Relaxed point defects in Bi2Sc2In2S9 (P21/m)

Each is one defect in a periodic cell, named by the atoms that it adds and removes. Nearby atoms may have rearranged, and its site needn't be the most stable one. Unless it was free, the lattice is the bulk crystal's, which may come from another functional.

Bi in place of one In atom (Bi13In11S54Sc12, charge +2), relaxed in r2SCAN+rVV10:
90
Lattice="11.0681 0 0.0457 0 11.579 0 -1.1693 0 16.2486" pbc="T T T"
S 9.975 10.605 0.948
S 9.97 2.907 0.956
S 9.969 6.748 1.004
Sc 8.138 0.96 1.306
Sc 8.112 4.823 1.296
Sc 8.12 8.677 1.304
S 2.91 2.883 1.373
S 6.477 2.879 1.362
S 2.942 6.765 1.367
S 6.462 6.751 1.385
S 2.905 10.641 1.379
S 6.478 10.616 1.371
Bi 1.031 0.973 1.7
Bi 1.148 4.843 1.736
Bi 1.134 8.686 1.733
In 5.029 2.933 3.295
In 5.047 10.578 3.317
In 5.126 6.76 3.411
S 9.086 0.96 3.614
S 8.823 4.785 3.701
S 8.895 8.7 3.676
S 3.813 0.966 4.232
S 3.809 4.837 4.26
S 3.805 8.678 4.266
S 0.745 2.907 5.018
S 0.671 6.746 4.99
S 0.748 10.609 5.012
Sc 9.26 2.858 5.234
Sc 9.256 10.634 5.219
Sc 9.158 6.756 5.251
S 6.655 2.933 5.448
S 6.656 10.563 5.46
S 6.61 6.758 5.55
Bi 5.248 0.964 6.546
In 5.151 4.867 6.565
In 5.153 8.643 6.568
Bi 0.993 4.853 6.849
Bi 0.996 8.665 6.829
Bi 0.999 0.97 6.857
S 9.41 0.963 7.061
S 9.428 4.818 7.069
S 9.433 8.692 7.065
S 3.592 2.862 7.442
S 3.549 6.753 7.447
S 3.584 10.655 7.433
S 6.326 4.795 8.834
S 6.326 8.71 8.836
S 6.378 0.97 8.901
S 0.491 2.898 9.212
S 0.454 6.759 9.216
S 0.49 10.612 9.212
Bi 8.905 2.922 9.465
Bi 8.869 6.757 9.475
Bi 8.903 10.595 9.464
In 4.751 6.755 9.729
In 4.73 2.932 9.788
In 4.735 10.581 9.781
S 3.29 0.963 10.724
S 3.268 4.845 10.741
S 3.271 8.675 10.736
Sc 0.717 0.969 11.065
Sc 0.711 4.834 11.073
Sc 0.711 8.689 11.074
S 9.188 0.965 11.264
S 9.185 4.829 11.284
S 9.188 8.688 11.285
S 6.101 6.751 12.027
S 6.102 2.886 12.054
S 6.094 10.613 12.055
S 0.854 2.899 12.661
S 0.836 6.761 12.671
S 0.864 10.623 12.661
In 4.768 0.963 12.865
In 4.786 4.827 12.854
In 4.779 8.67 12.855
Bi 8.811 2.888 14.59
Bi 8.816 6.745 14.634
Bi 8.807 10.602 14.581
S 3.426 0.966 14.884
S 7.009 0.957 14.931
S 3.43 4.824 14.867
S 6.997 4.819 14.931
S 3.43 8.688 14.872
S 7.001 8.671 14.934
Sc 1.78 2.896 14.965
Sc 1.785 6.755 14.966
Sc 1.779 10.613 14.971
S -0.067 0.965 15.354
S -0.047 4.821 15.386
S -0.052 8.68 15.381

In in place of one S atom (Bi12In13S53Sc12, charge +1), loosely relaxed in r2SCAN+rVV10:
90
Lattice="11.0681 0 0.0457 0 11.579 0 -1.1693 0 16.2486" pbc="T T T"
S 9.892 6.744 0.937
S 9.875 2.883 1.048
S 9.871 10.596 1.047
S 2.845 2.89 1.283
S 2.856 6.746 1.304
S 2.846 10.62 1.295
S 6.396 2.879 1.443
Sc 8.068 4.803 1.386
S 6.404 6.729 1.443
Sc 8.052 8.659 1.384
S 6.396 10.59 1.448
Sc 8.049 0.949 1.464
Bi 1.056 0.975 1.719
Bi 1.046 4.816 1.658
Bi 1.06 8.684 1.666
In 5.126 2.876 3.495
In 5.098 6.731 3.474
In 5.108 10.578 3.493
S 9.027 0.926 3.707
S 9.019 4.821 3.674
S 9.035 8.659 3.659
S 3.804 0.945 4.277
S 3.793 4.797 4.275
S 3.776 8.654 4.278
S 0.72 10.559 4.95
S 0.743 2.884 4.959
S 0.715 6.674 5
Sc 9.219 2.884 5.221
Sc 9.184 6.771 5.231
Sc 9.201 10.576 5.277
S 6.654 2.86 5.581
S 6.623 6.725 5.573
S 6.637 10.565 5.576
In 5.212 0.922 6.598
In 5.196 4.789 6.582
In 5.165 8.644 6.594
Bi 1.123 0.911 6.715
Bi 1.16 4.755 6.82
Bi 1.07 8.614 6.773
S 9.53 0.957 7.048
S 9.501 4.796 7.086
S 9.488 8.636 7.052
S 3.618 2.866 7.46
S 3.576 6.691 7.467
S 3.629 10.594 7.476
S 6.433 0.962 8.883
S 6.404 4.8 8.871
S 6.357 8.615 8.878
S 0.506 2.912 9.138
S 0.604 10.617 9.121
Bi 8.862 3.2 9.161
S 0.503 6.794 9.197
Bi 8.889 6.996 9.431
Bi 9.057 10.926 9.446
In 4.848 2.905 9.727
In 4.884 10.581 9.729
In 4.713 6.775 9.771
Sc 1.086 0.971 10.772
S 3.495 0.956 10.801
S 3.323 4.779 10.775
S 3.325 8.751 10.805
Sc 0.714 4.838 10.989
Sc 0.738 8.705 11.021
S 9.197 4.872 11.155
S 9.238 8.831 11.252
S 6.185 2.891 12.091
S 6.108 6.743 12.061
S 6.19 10.605 12.098
In 9.376 0.921 12.179
S 0.614 2.757 12.508
S 0.656 10.784 12.541
S 0.824 6.757 12.592
In 4.824 4.809 12.915
In 4.833 8.682 12.927
In 4.94 0.957 13.018
Bi 8.642 6.721 14.584
Bi 8.613 2.858 14.655
Bi 8.613 10.585 14.684
S 3.27 0.967 14.795
S 3.273 4.769 14.793
S 3.284 8.718 14.809
Sc 1.601 2.868 14.894
Sc 1.68 6.744 14.922
Sc 1.622 10.626 14.911
S 6.816 4.849 15.018
S 6.819 8.621 15.018
S 6.813 0.942 15.103
S -0.22 0.952 15.348
S -0.183 4.818 15.288
S -0.176 8.676 15.294

In in place of one S atom (Bi12In13S53Sc12, charge +3), loosely relaxed in r2SCAN+rVV10:
90
Lattice="11.0681 0 0.0457 0 11.579 0 -1.1693 0 16.2486" pbc="T T T"
S 10.034 6.756 0.924
S 10.072 2.905 0.992
S 10.072 10.61 0.99
S 2.997 2.911 1.326
Sc 8.186 4.832 1.321
S 2.962 6.762 1.315
Sc 8.188 8.675 1.324
S 3 10.615 1.326
S 6.543 2.876 1.4
S 6.532 6.753 1.385
S 6.547 10.627 1.405
Sc 8.194 0.964 1.454
Bi 1.219 0.974 1.769
Bi 1.179 4.827 1.751
Bi 1.183 8.698 1.753
In 5.141 2.902 3.399
In 5.136 6.757 3.38
In 5.136 10.615 3.396
S 9.059 4.821 3.639
S 9.062 8.673 3.642
S 9.121 0.959 3.688
S 3.79 0.97 4.181
S 3.797 4.829 4.193
S 3.796 8.685 4.191
S 0.685 2.893 5.026
S 0.704 6.752 5.016
S 0.688 10.611 5.023
Sc 9.161 6.746 5.23
Sc 9.155 2.914 5.256
Sc 9.155 10.583 5.254
S 6.599 6.754 5.516
S 6.579 2.879 5.554
S 6.58 10.624 5.551
In 5.062 0.963 6.512
In 5.125 4.835 6.5
In 5.123 8.672 6.498
Bi 0.958 0.964 6.845
Bi 1.025 4.827 6.815
Bi 1.025 8.682 6.812
S 9.353 0.965 7.093
S 9.414 4.831 7.094
S 9.415 8.675 7.094
S 3.476 2.898 7.426
S 3.536 6.754 7.414
S 3.477 10.613 7.421
S 6.312 4.849 8.811
S 6.314 8.656 8.808
S 6.137 0.97 8.867
S 0.441 6.75 9.243
S 0.349 2.845 9.263
Bi 8.736 2.967 9.347
Bi 8.743 10.525 9.343
S 0.351 10.658 9.263
Bi 8.866 6.744 9.461
In 4.746 2.997 9.61
In 4.759 10.514 9.602
In 4.684 6.755 9.691
S 3.21 4.776 10.702
S 3.214 8.744 10.695
Sc 0.094 0.961 10.988
Sc 0.642 4.835 11.039
Sc 0.647 8.668 11.038
S 8.78 0.961 11.227
S 9.14 4.801 11.275
S 9.145 8.7 11.271
In 2.896 0.975 11.823
S 6.011 2.936 11.94
S 6.013 10.577 11.945
S 6.005 6.757 12.012
S 0.894 2.789 12.604
S 0.903 6.754 12.643
S 0.899 10.721 12.602
In 4.687 4.838 12.811
In 4.682 8.677 12.81
In 5.643 0.969 13.307
S 3.453 0.97 14.467
Bi 8.763 6.745 14.561
Bi 9.015 2.995 14.657
Bi 9.009 10.494 14.653
S 3.478 4.821 14.897
S 7.046 4.777 14.913
S 3.478 8.694 14.898
S 7.046 8.715 14.915
Sc 1.808 2.933 14.981
Sc 1.826 6.757 14.952
Sc 1.806 10.58 14.979
S 7.262 0.958 15.078
S 0.054 0.964 15.39
S 0 4.823 15.355
S 0.002 8.687 15.355

In in place of one S atom (Bi12In13S53Sc12, charge +5), loosely relaxed in r2SCAN+rVV10:
90
Lattice="11.0681 0 0.0457 0 11.579 0 -1.1693 0 16.2486" pbc="T T T"
S 9.893 6.754 0.907
S 9.915 2.902 0.962
S 9.914 10.61 0.963
Sc 8.025 4.838 1.312
Sc 8.024 8.664 1.314
Sc 8.002 0.961 1.385
S 2.838 2.917 1.442
S 2.834 6.763 1.402
S 6.384 6.75 1.424
S 2.836 10.61 1.443
S 6.396 2.899 1.485
S 6.395 10.603 1.481
Bi 0.991 0.976 1.709
Bi 0.975 4.83 1.715
Bi 0.975 8.697 1.724
In 4.851 6.758 3.309
In 4.879 2.914 3.38
In 4.878 10.606 3.376
S 8.995 0.961 3.629
S 9.012 4.874 3.606
S 9.009 8.627 3.606
S 3.716 0.97 4.431
S 3.735 4.833 4.435
S 3.734 8.685 4.427
S 0.587 3.102 4.635
S 0.594 10.408 4.632
S 0.759 6.755 5.006
Sc 9.068 2.929 5.161
Sc 9.214 6.752 5.214
Sc 9.073 10.574 5.159
S 6.676 6.758 5.352
S 6.537 2.904 5.519
S 6.54 10.606 5.512
Bi 0.954 0.966 5.933
In 5.362 4.961 6.495
In 5.357 8.557 6.493
In 5.282 0.963 6.593
Bi 1.09 4.848 6.766
Bi 1.093 8.664 6.763
S 9.522 0.964 6.921
S 9.528 4.78 7.071
S 9.528 8.729 7.071
S 3.7 6.757 7.486
S 3.609 10.702 7.647
S 3.607 2.799 7.665
In 2.195 0.958 8.602
S 6.501 4.873 8.8
S 6.503 8.643 8.801
S 6.323 0.968 8.949
S 0.625 6.753 9.136
S 0.541 2.771 9.362
Bi 8.882 2.891 9.37
Bi 9.055 6.752 9.39
Bi 8.884 10.612 9.367
S 0.549 10.734 9.367
In 5.041 3.099 9.766
In 4.784 6.764 9.792
In 5.046 10.422 9.766
S 3.375 4.809 10.769
S 3.38 8.723 10.776
Sc 0.832 4.829 11.099
Sc 0.837 8.674 11.104
S 9.295 4.773 11.173
S 9.299 8.731 11.171
S 8.924 0.966 11.3
Sc 0.297 0.965 11.364
S 6.129 6.751 12.043
S 6.003 2.861 12.095
S 6.024 10.64 12.099
S 1.059 2.891 12.682
S 0.919 6.754 12.657
S 1.021 10.615 12.695
In 4.795 4.866 12.959
In 4.81 8.642 12.966
In 5.173 0.958 13.408
Bi 8.889 2.952 14.622
Bi 8.715 6.745 14.556
Bi 8.891 10.537 14.622
S 6.964 4.792 14.918
S 6.963 8.699 14.922
S 3.408 0.965 15.017
S 7.099 0.958 15.031
S 3.441 4.853 14.957
Sc 1.788 6.757 15.01
S 3.441 8.663 14.955
Sc 1.818 2.923 15.072
Sc 1.815 10.587 15.075
S -0.055 0.964 15.358
S -0.077 4.822 15.351
S -0.077 8.684 15.358

In in place of one S atom (Bi12In13S53Sc12, charge -1), loosely relaxed in r2SCAN+rVV10:
90
Lattice="11.0681 0 0.0457 0 11.579 0 -1.1693 0 16.2486" pbc="T T T"
S 9.915 6.758 0.888
S 9.917 2.895 0.967
S 9.92 10.618 0.971
S 2.836 2.893 1.314
Sc 8.114 4.808 1.316
S 2.865 6.76 1.342
Sc 8.113 8.701 1.318
S 2.84 10.638 1.31
Sc 8.118 0.967 1.41
S 6.437 2.888 1.417
S 6.456 6.751 1.414
S 6.437 10.622 1.413
Bi 1.039 4.828 1.647
Bi 1.004 0.978 1.677
Bi 1.057 8.702 1.66
In 5.213 2.905 3.498
In 5.198 6.755 3.476
In 5.224 10.612 3.5
S 9.041 4.808 3.609
S 9.001 8.689 3.62
S 9.014 0.954 3.688
S 3.881 0.967 4.249
S 3.869 8.69 4.244
S 3.863 4.826 4.25
S 0.79 6.762 4.919
S 0.75 2.882 4.955
S 0.746 10.614 4.961
Sc 9.261 6.751 5.185
Sc 9.233 2.909 5.253
Sc 9.231 10.59 5.262
S 6.668 2.896 5.607
S 6.674 6.751 5.579
S 6.668 10.605 5.613
In 5.189 0.962 6.603
In 5.194 4.841 6.595
In 5.19 8.668 6.596
Bi 1.04 0.962 6.784
Bi 1.072 4.838 6.761
Bi 1.068 8.668 6.772
S 9.49 0.968 7.05
S 9.523 4.873 6.985
S 9.513 8.625 6.991
S 3.61 2.899 7.444
S 3.576 6.758 7.429
S 3.596 10.612 7.436
S 6.388 0.964 8.898
S 6.357 4.866 8.892
S 6.357 8.644 8.888
S 0.522 2.903 9.188
S 0.534 6.754 9.19
S 0.498 10.619 9.2
Bi 8.933 6.731 9.394
Bi 8.961 2.868 9.601
Bi 8.915 10.6 9.582
In 4.824 2.924 9.701
In 4.742 6.757 9.729
In 4.808 10.588 9.691
S 3.363 0.968 10.73
S 3.328 4.798 10.778
S 3.317 8.723 10.775
Sc 0.919 0.979 10.904
Sc 0.752 4.839 11.037
Sc 0.738 8.689 11.033
S 9.245 4.904 11.29
S 9.233 8.581 11.274
In 8.883 0.924 11.876
S 6.102 2.865 12.081
S 6.107 6.753 12.065
S 6.086 10.632 12.076
S 0.793 2.84 12.591
S 0.952 6.768 12.618
S 0.75 10.697 12.59
In 4.751 0.964 12.922
In 4.814 4.836 12.925
In 4.798 8.665 12.92
Bi 8.714 2.805 14.499
Bi 8.656 6.742 14.523
Bi 8.697 10.661 14.516
S 3.319 0.964 14.867
Sc 1.667 2.911 14.934
S 3.35 4.805 14.869
S 6.891 4.821 14.943
S 3.343 8.716 14.868
S 6.878 8.662 14.946
Sc 1.654 10.604 14.932
S 6.877 0.954 15.042
Sc 1.712 6.757 14.973
S -0.18 0.966 15.307
S -0.13 4.838 15.286
S -0.133 8.669 15.299

In in place of one S atom (Bi12In13S53Sc12, charge -3), loosely relaxed in r2SCAN+rVV10:
90
Lattice="11.0681 0 0.0457 0 11.579 0 -1.1693 0 16.2486" pbc="T T T"
S 9.934 2.892 0.94
S 9.928 6.762 0.896
S 9.937 10.629 0.938
S 2.834 2.885 1.326
Sc 8.132 4.805 1.295
Sc 8.138 8.718 1.288
S 2.842 10.638 1.318
Sc 8.15 0.967 1.387
S 6.453 2.885 1.41
S 2.856 6.763 1.359
S 6.477 6.76 1.414
S 6.453 10.631 1.406
Bi 0.993 0.97 1.663
Bi 1.052 4.818 1.663
Bi 1.059 8.713 1.674
In 5.208 2.901 3.482
In 5.197 6.763 3.462
In 5.208 10.615 3.478
S 9.026 4.811 3.605
S 8.999 8.689 3.61
S 9.011 0.964 3.682
S 3.864 0.967 4.235
S 3.866 4.827 4.234
S 3.86 8.694 4.235
S 0.785 6.76 4.933
S 0.748 2.892 4.977
S 0.742 10.626 4.97
Sc 9.268 6.755 5.194
Sc 9.234 2.918 5.265
Sc 9.23 10.591 5.262
S 6.663 2.903 5.583
S 6.665 6.75 5.569
S 6.656 10.599 5.583
In 5.156 0.961 6.595
In 5.192 4.833 6.601
In 5.182 8.671 6.606
Bi 1.012 0.975 6.829
Bi 1.056 4.839 6.81
Bi 1.047 8.689 6.796
S 9.458 0.965 7.044
S 9.489 4.871 6.993
S 9.479 8.636 6.994
S 3.585 2.92 7.423
S 3.573 6.748 7.418
S 3.562 10.585 7.424
S 6.331 0.942 8.861
S 6.345 4.845 8.896
S 6.332 8.651 8.899
S 0.545 2.919 9.16
S 0.512 6.755 9.176
S 0.525 10.595 9.171
Bi 8.91 6.721 9.404
Bi 8.853 2.806 9.707
In 4.78 2.887 9.723
In 4.742 6.745 9.744
In 4.746 10.6 9.729
Bi 8.887 10.661 9.681
S 3.344 0.974 10.807
S 3.318 4.807 10.752
S 3.288 8.679 10.756
Sc 0.779 0.994 10.866
Sc 0.777 4.83 11.013
Sc 0.745 8.684 11.028
S 9.248 4.898 11.291
S 9.231 8.582 11.284
In 8.978 0.954 11.912
S 6.162 2.871 12.084
S 6.074 6.744 12.078
S 6.087 10.575 12.074
S 0.88 2.897 12.593
S 0.932 6.754 12.622
S 0.842 10.64 12.595
In 4.825 0.954 12.924
In 4.804 4.781 12.94
In 4.764 8.661 12.928
Bi 8.76 2.792 14.433
Bi 8.766 10.714 14.407
Bi 8.674 6.757 14.527
S 3.342 0.978 14.862
Sc 1.696 2.932 14.926
S 3.341 4.839 14.912
S 6.932 4.814 14.938
S 3.358 8.69 14.919
S 6.927 8.687 14.926
Sc 1.695 10.604 14.908
S 6.929 0.953 15.013
Sc 1.699 6.765 14.983
S -0.164 0.963 15.284
S -0.133 4.836 15.303
S -0.13 8.678 15.314

In in place of one S atom (Bi12In13S53Sc12, charge +2, atomic moments summing to 0.6 μB), relaxed in r2SCAN+rVV10:
90
Lattice="11.0681 0 0.0457 0 11.579 0 -1.1693 0 16.2486" pbc="T T T"
S 9.892 6.745 0.943
S 9.871 2.885 1.017
S 9.868 10.595 1.038
S 2.85 2.892 1.286
S 2.853 6.747 1.305
S 2.852 10.614 1.297
Sc 8.027 0.951 1.425
S 6.397 2.889 1.444
Sc 8.059 4.816 1.394
S 6.396 6.733 1.442
Sc 8.044 8.654 1.39
S 6.394 10.586 1.448
Bi 1.075 0.968 1.72
Bi 1.054 4.819 1.671
Bi 1.062 8.68 1.676
In 5.115 2.881 3.491
In 5.093 6.743 3.478
In 5.1 10.59 3.491
S 9.059 0.948 3.657
S 9.033 4.838 3.676
S 9.057 8.663 3.659
S 3.796 0.953 4.277
S 3.794 4.808 4.283
S 3.779 8.666 4.292
S 0.748 2.904 4.982
S 0.738 10.566 4.966
S 0.707 6.698 5.056
Sc 9.222 2.879 5.208
Sc 9.179 6.778 5.236
Sc 9.213 10.61 5.24
S 6.658 2.872 5.57
S 6.631 6.738 5.574
S 6.647 10.584 5.564
In 5.215 0.936 6.589
In 5.199 4.798 6.577
In 5.184 8.663 6.595
Bi 1.119 0.929 6.732
Bi 1.1 8.649 6.807
Bi 1.164 4.765 6.853
S 9.517 0.955 7.035
S 9.5 4.783 7.1
S 9.493 8.708 7.09
S 3.629 2.878 7.468
S 3.6 6.713 7.484
S 3.634 10.606 7.477
S 6.442 0.967 8.88
S 6.415 4.804 8.87
S 6.39 8.657 8.879
Bi 8.825 3.179 9.138
S 0.487 2.881 9.158
S 0.499 6.773 9.202
S 0.561 10.634 9.151
Bi 8.976 10.703 9.304
Bi 8.893 6.887 9.435
In 4.851 2.916 9.735
In 4.876 10.589 9.732
In 4.718 6.783 9.782
Sc 1.115 0.983 10.808
S 3.509 0.966 10.811
S 3.315 4.782 10.772
S 3.314 8.753 10.794
Sc 0.711 4.816 11
Sc 0.728 8.688 11.025
S 9.187 4.841 11.159
S 9.215 8.778 11.218
In 9.361 0.847 12.096
S 6.198 2.897 12.088
S 6.093 6.748 12.058
S 6.193 10.604 12.094
S 0.575 2.749 12.533
S 0.625 10.771 12.543
S 0.801 6.747 12.597
In 4.813 4.804 12.906
In 4.816 8.693 12.916
In 4.964 0.964 13.028
Bi 8.672 6.731 14.595
Bi 8.618 2.907 14.673
Bi 8.619 10.553 14.711
S 3.271 0.966 14.786
S 3.277 4.771 14.795
S 3.284 8.719 14.808
Sc 1.608 2.863 14.902
Sc 1.686 6.744 14.92
Sc 1.625 10.634 14.916
S 6.831 4.847 15.011
S 6.829 8.625 15.015
S 6.83 0.946 15.069
S -0.209 0.951 15.35
S -0.188 4.815 15.297
S -0.178 8.676 15.301

In in place of one S atom (Bi12In13S53Sc12, charge +4, atomic moments summing to 0.6 μB), relaxed in r2SCAN+rVV10:
90
Lattice="11.0681 0 0.0457 0 11.579 0 -1.1693 0 16.2486" pbc="T T T"
S 9.914 6.754 0.912
S 9.941 2.903 0.965
S 9.941 10.61 0.967
Sc 8.06 4.834 1.311
Sc 8.061 8.669 1.313
Sc 8.06 0.96 1.384
S 2.864 2.918 1.408
S 6.415 6.75 1.403
S 2.856 6.762 1.39
S 2.865 10.608 1.408
S 6.431 2.888 1.455
S 6.432 10.611 1.453
Bi 1.051 0.974 1.727
Bi 1.013 4.829 1.716
Bi 1.018 8.696 1.727
In 4.92 6.76 3.323
In 4.956 2.898 3.388
In 4.953 10.611 3.385
S 9.026 0.961 3.64
S 9.041 4.854 3.606
S 9.035 8.644 3.609
S 3.726 0.966 4.345
S 3.742 4.825 4.362
S 3.729 8.691 4.354
S 0.639 2.974 4.831
S 0.64 10.53 4.826
S 0.738 6.751 4.996
Sc 9.105 2.932 5.174
Sc 9.206 6.75 5.213
Sc 9.104 10.57 5.174
S 6.653 6.755 5.384
S 6.557 2.913 5.524
S 6.556 10.597 5.521
Bi 0.872 0.963 6.404
In 5.218 0.964 6.533
In 5.291 4.934 6.488
In 5.283 8.582 6.484
Bi 1.068 4.838 6.767
Bi 1.067 8.671 6.761
S 9.394 0.964 6.994
S 9.495 4.803 7.068
S 9.494 8.707 7.067
S 3.649 6.759 7.464
S 3.557 2.804 7.582
S 3.565 10.694 7.569
S 6.464 4.892 8.784
S 6.469 8.625 8.78
S 6.271 0.97 8.911
In 2.602 0.952 9.119
S 0.581 6.754 9.183
S 0.499 2.8 9.28
S 0.503 10.707 9.281
Bi 8.888 2.917 9.397
Bi 9.01 6.751 9.417
Bi 8.89 10.586 9.393
In 5.019 3.103 9.719
In 5.031 10.416 9.723
In 4.762 6.763 9.76
S 3.345 4.788 10.723
S 3.344 8.744 10.725
Sc 0.783 4.819 11.069
Sc 0.782 8.69 11.075
S 9.257 4.795 11.228
S 9.256 8.711 11.224
Sc 0.349 0.967 11.253
S 8.967 0.966 11.286
S 6.09 6.757 12.042
S 6.014 2.873 12.058
S 6.022 10.635 12.067
S 1.019 2.874 12.645
S 0.948 6.756 12.636
S 0.994 10.639 12.654
In 4.762 4.853 12.919
In 4.759 8.66 12.919
In 5.186 0.966 13.354
Bi 8.898 2.95 14.63
Bi 8.724 6.746 14.562
Bi 8.897 10.539 14.633
S 3.394 0.967 14.947
S 3.429 4.838 14.936
S 6.972 4.788 14.917
S 3.429 8.677 14.938
S 6.973 8.703 14.921
S 7.091 0.958 15.01
Sc 1.787 2.917 15.029
Sc 1.774 6.756 14.993
Sc 1.784 10.595 15.029
S -0.078 4.823 15.349
S -0.055 0.965 15.368
S -0.078 8.684 15.356

In in place of one S atom (Bi12In13S53Sc12, charge -2, atomic moments summing to 0.6 μB), relaxed in r2SCAN+rVV10:
90
Lattice="11.0681 0 0.0457 0 11.579 0 -1.1693 0 16.2486" pbc="T T T"
S 9.923 2.891 0.943
S 9.919 6.758 0.892
S 9.927 10.622 0.943
S 2.835 2.889 1.317
Sc 8.123 4.802 1.3
Sc 8.124 8.709 1.3
S 2.838 10.637 1.319
Sc 8.133 0.966 1.389
S 6.44 2.884 1.42
S 2.856 6.759 1.355
S 6.465 6.753 1.421
S 6.442 10.626 1.417
Bi 1.04 4.817 1.644
Bi 1 0.975 1.657
Bi 1.055 8.707 1.658
In 5.215 2.906 3.5
In 5.208 6.76 3.482
In 5.217 10.61 3.498
S 9.031 4.808 3.603
S 9.002 8.692 3.611
S 9.011 0.957 3.677
S 3.877 0.968 4.25
S 3.864 8.689 4.245
S 3.869 4.831 4.25
S 0.803 6.76 4.918
S 0.76 2.886 4.96
S 0.754 10.617 4.963
Sc 9.277 6.752 5.18
Sc 9.243 2.91 5.252
Sc 9.238 10.592 5.259
S 6.674 2.9 5.6
S 6.682 6.744 5.585
S 6.668 10.608 5.604
In 5.175 0.966 6.606
In 5.197 4.833 6.607
In 5.193 8.67 6.599
Bi 1.023 0.965 6.801
Bi 1.057 4.838 6.78
Bi 1.055 8.674 6.784
S 9.474 0.967 7.045
S 9.504 4.874 6.979
S 9.497 8.627 6.985
S 3.592 2.907 7.438
S 3.58 6.756 7.422
S 3.587 10.602 7.435
S 6.355 0.958 8.879
S 6.351 4.857 8.899
S 6.338 8.651 8.894
S 0.519 2.912 9.174
S 0.522 6.75 9.178
S 0.506 10.599 9.18
Bi 8.92 6.735 9.4
Bi 8.915 2.859 9.626
Bi 8.898 10.624 9.621
In 4.794 2.902 9.723
In 4.741 6.751 9.737
In 4.774 10.606 9.725
S 3.344 0.975 10.783
S 3.316 4.806 10.767
S 3.306 8.697 10.763
Sc 0.81 0.975 10.898
Sc 0.755 4.835 11.032
Sc 0.744 8.68 11.031
S 9.238 4.908 11.29
S 9.229 8.583 11.283
In 9.012 0.953 11.878
S 6.102 2.884 12.099
S 6.085 6.752 12.08
S 6.093 10.604 12.089
S 0.853 2.887 12.596
S 0.942 6.761 12.625
S 0.844 10.633 12.598
In 4.784 0.956 12.929
In 4.788 4.824 12.929
In 4.777 8.671 12.926
Bi 8.725 2.782 14.447
Bi 8.656 6.744 14.525
Bi 8.721 10.694 14.452
S 3.329 0.97 14.875
Sc 1.682 2.918 14.923
S 3.349 4.827 14.894
S 6.905 4.817 14.939
S 3.352 8.693 14.9
S 6.899 8.675 14.937
Sc 1.679 10.599 14.919
S 6.892 0.952 15.021
Sc 1.696 6.763 14.983
S -0.169 0.963 15.286
S -0.138 4.834 15.289
S -0.139 8.676 15.302

In in place of one Sc atom (Bi12In13S54Sc11, charge -2), relaxed in r2SCAN+rVV10:
90
Lattice="11.0681 0 0.0457 0 11.579 0 -1.1693 0 16.2486" pbc="T T T"
S 9.979 6.756 0.899
S 9.981 2.947 0.974
S 9.988 10.553 0.994
In 7.951 0.972 1.284
S 2.932 6.739 1.344
S 2.819 2.884 1.381
S 6.365 3.094 1.394
Sc 8.155 4.857 1.353
Sc 8.158 8.655 1.356
S 6.379 10.429 1.392
S 2.829 10.634 1.382
S 6.507 6.765 1.479
Bi 0.946 0.969 1.716
Bi 0.983 4.814 1.683
Bi 1.012 8.693 1.681
In 5.128 2.946 3.441
In 4.977 6.759 3.359
In 5.125 10.578 3.432
S 9.152 0.973 3.65
S 9.172 4.838 3.636
S 9.15 8.661 3.649
S 3.868 0.973 4.238
S 3.773 4.824 4.311
S 3.772 8.697 4.305
S 0.761 2.89 5.082
S 0.737 6.756 5.062
S 0.76 10.625 5.072
Sc 9.239 2.849 5.214
Sc 9.198 6.746 5.249
Sc 9.231 10.656 5.202
S 6.662 2.914 5.539
S 6.619 6.755 5.485
S 6.66 10.598 5.531
In 5.212 0.966 6.538
In 5.196 4.846 6.558
In 5.198 8.673 6.556
Bi 1.059 0.968 6.898
Bi 1.058 4.845 6.883
Bi 1.061 8.68 6.87
S 9.454 0.964 7.107
S 9.457 4.827 7.094
S 9.462 8.697 7.096
S 3.598 2.889 7.424
S 3.579 6.763 7.436
S 3.595 10.626 7.424
S 6.355 0.967 8.847
S 6.347 4.836 8.857
S 6.351 8.683 8.853
S 0.468 2.895 9.251
S 0.47 6.755 9.255
S 0.474 10.611 9.255
Bi 8.871 2.873 9.425
Bi 8.877 6.75 9.41
Bi 8.877 10.62 9.432
In 4.738 2.889 9.702
In 4.744 6.766 9.71
In 4.733 10.621 9.706
S 3.269 0.971 10.737
S 3.26 4.83 10.699
S 3.262 8.688 10.722
Sc 0.703 0.967 11.09
Sc 0.698 4.828 11.087
Sc 0.7 8.681 11.09
S 9.177 0.965 11.271
S 9.182 4.83 11.256
S 9.183 8.68 11.265
S 6.059 2.917 12.011
S 6.056 6.748 12.048
S 6.059 10.593 12.003
S 0.881 2.898 12.68
S 0.908 6.755 12.663
S 0.878 10.619 12.68
In 4.715 4.821 12.825
In 4.738 8.684 12.845
In 4.791 0.964 12.856
Bi 8.755 6.745 14.54
Bi 8.81 2.893 14.591
Bi 8.816 10.602 14.597
S 7.047 0.954 14.745
S 3.421 0.963 14.874
S 3.431 4.812 14.871
S 6.981 4.813 14.938
S 3.434 8.69 14.883
S 6.98 8.678 14.936
Sc 1.758 2.904 15.023
Sc 1.784 6.751 15.007
Sc 1.759 10.601 15.02
S -0.093 0.959 15.35
S -0.053 4.854 15.325
S -0.042 8.646 15.321
